Relaxed crystal structures

MgVP2O7 (C2), relaxed in r2SCAN+U:
{"group": "C2", "cell": {"a": 6.5, "b": 8.411, "c": 4.5, "beta": 102.04}, "sites": [["V", "2b", 0, 0.309, 0.5], ["Mg", "2b", 0, 0.6838, 0.5], ["P", "4c", 0.2202, -0.0028, 0.9085], ["O", "2a", 0, 0.0059, 0], ["O", "4c", 0.3751, 0.9983, 0.2131], ["O", "4c", 0.2372, 0.146, 0.723], ["O", "4c", 0.2229, 0.8447, 0.7255]]}

MgVO3 (I41/amd), relaxed in r2SCAN+U:
{"group": "I4_1/amd", "origin": 2, "cell": {"a": 5.243, "c": 20.207}, "sites": [["V", "8e", 0, 0.25, 0.0353], ["O", "8e", 0, 0.25, 0.1168], ["Mg", "8e", 0, 0.25, 0.2128], ["O", "16f", 0.2378, 0, 0]]}
